Relaxed structures: Pm-3m VTc(100) on P42/mnm TiO2(100)

3 cells of VTc(100) on 2 of TiO2(100), with [010] along [001]; the film is strained by +1.8% and −1.5% in the plane and +0.1% along its normal. The learned potential PET-MAD placed the film on the substrate, for up to three pairs of terminations. DFT then relaxed up to 6 Å on each side of the interface, with the rest of the substrate held and the rest of the film rigid, and the same atoms of each slab alone.

The strained slab of Pm-3m VTc(100) alone (12 Tc and 12 V atoms), relaxed in r2SCAN+rVV10:
24
Lattice="2.9574 0 0 0 9.175 0 0 0 24" pbc="T T F"
V 1.476 2.118 6.89
V 1.476 5.176 6.89
V 1.476 8.235 6.89
Tc 2.955 0.589 8.188
Tc 2.955 3.647 8.188
Tc 2.955 6.705 8.188
V 1.476 2.118 9.776
V 1.476 5.176 9.776
V 1.476 8.235 9.776
Tc 2.954 0.589 11.204
Tc 2.954 3.647 11.204
Tc 2.954 6.705 11.204
V 1.475 2.118 12.749
V 1.475 5.176 12.749
V 1.475 8.235 12.749
Tc 2.957 0.591 14.195
Tc 2.957 3.65 14.195
Tc 2.957 6.708 14.195
V 1.476 2.12 15.793
V 1.476 5.179 15.793
V 1.476 8.237 15.793
Tc 0.004 0.597 17.08
Tc 0.004 3.655 17.08
Tc 0.004 6.713 17.08

The interface (32 O, 12 Tc, 16 Ti and 12 V atoms), relaxed in r2SCAN+rVV10:
72
Lattice="2.9574 0 0 0 9.175 0 0 0 43.2" pbc="T T F"
O 2.956 1.715 6.662
O 2.956 6.302 6.662
Ti 1.475 2.211 7.637
Ti 1.475 6.798 7.637
O 0.003 3.413 8.419
O 0.003 8 8.419
O 1.48 1.005 9.005
O 1.48 5.592 9.005
Ti 2.948 4.555 9.879
Ti 2.948 9.142 9.879
O 1.478 3.74 10.773
O 1.478 8.327 10.773
O 0.001 1.45 11.287
O 0.001 6.037 11.287
Ti 1.479 2.294 12.192
Ti 1.479 6.881 12.192
O 0 3.192 13.09
O 0 7.779 13.09
O 1.479 0.898 13.588
O 1.479 5.485 13.588
Ti 0 0 14.486
Ti 0 4.588 14.486
O 1.479 3.689 15.384
O 1.479 8.277 15.384
O 0 1.396 15.882
O 0 5.983 15.882
Ti 1.479 2.294 16.779
Ti 1.479 6.881 16.779
O 0 3.192 17.677
O 0 7.779 17.677
O 1.479 0.898 18.175
O 1.479 5.485 18.175
Ti 0 0 19.073
Ti 0 4.588 19.073
O 1.479 3.688 19.957
O 1.479 8.289 19.994
O 0 1.391 20.51
O 0 5.983 20.544
Ti 1.479 2.296 21.332
Ti 1.479 6.892 21.387
O 0 3.325 22.188
O 2.957 7.89 22.313
O 1.478 1.11 22.89
O 1.478 5.702 22.929
Ti 2.957 0.024 23.606
Ti 2.957 4.532 23.556
O 1.478 3.702 24.436
O 1.478 8.539 24.709
Tc 1.478 0.793 26.363
Tc 1.478 3.932 26.419
Tc 1.478 7.117 26.361
V 2.956 2.423 27.723
V 2.956 5.484 27.686
V 2.956 8.522 27.758
Tc 1.478 0.913 29.298
Tc 1.477 3.958 29.316
Tc 1.478 6.997 29.299
V 2.956 2.428 30.737
V 2.956 5.481 30.729
V 2.956 8.54 30.739
Tc 1.477 0.896 32.28
Tc 1.477 3.954 32.28
Tc 1.477 7.013 32.28
V 2.955 2.427 33.719
V 2.955 5.485 33.719
V 2.955 8.543 33.719
Tc 1.476 0.897 35.309
Tc 1.476 3.955 35.309
Tc 1.476 7.014 35.309
V 0.002 2.427 36.583
V 0.002 5.486 36.583
V 0.002 8.544 36.583

The strained slab of Pm-3m VTc(100) alone (12 Tc and 12 V atoms), relaxed in r2SCAN+rVV10:
24
Lattice="2.9574 0 0 0 9.175 0 0 0 24" pbc="T T F"
Tc 1.479 0.888 6.916
Tc 1.479 3.946 6.916
Tc 1.479 7.005 6.916
V 2.955 2.417 8.216
V 2.955 5.475 8.216
V 2.955 8.533 8.216
Tc 1.477 0.887 9.79
Tc 1.477 3.946 9.79
Tc 1.477 7.004 9.79
V 2.955 2.416 11.232
V 2.955 5.474 11.232
V 2.955 8.533 11.232
Tc 1.477 0.887 12.777
Tc 1.477 3.945 12.777
Tc 1.477 7.003 12.777
V 2.955 2.417 14.216
V 2.955 5.476 14.216
V 2.955 8.534 14.216
Tc 1.476 0.888 15.806
Tc 1.476 3.946 15.806
Tc 1.476 7.004 15.806
V 0.001 2.418 17.079
V 0.001 5.476 17.079
V 0.001 8.535 17.079
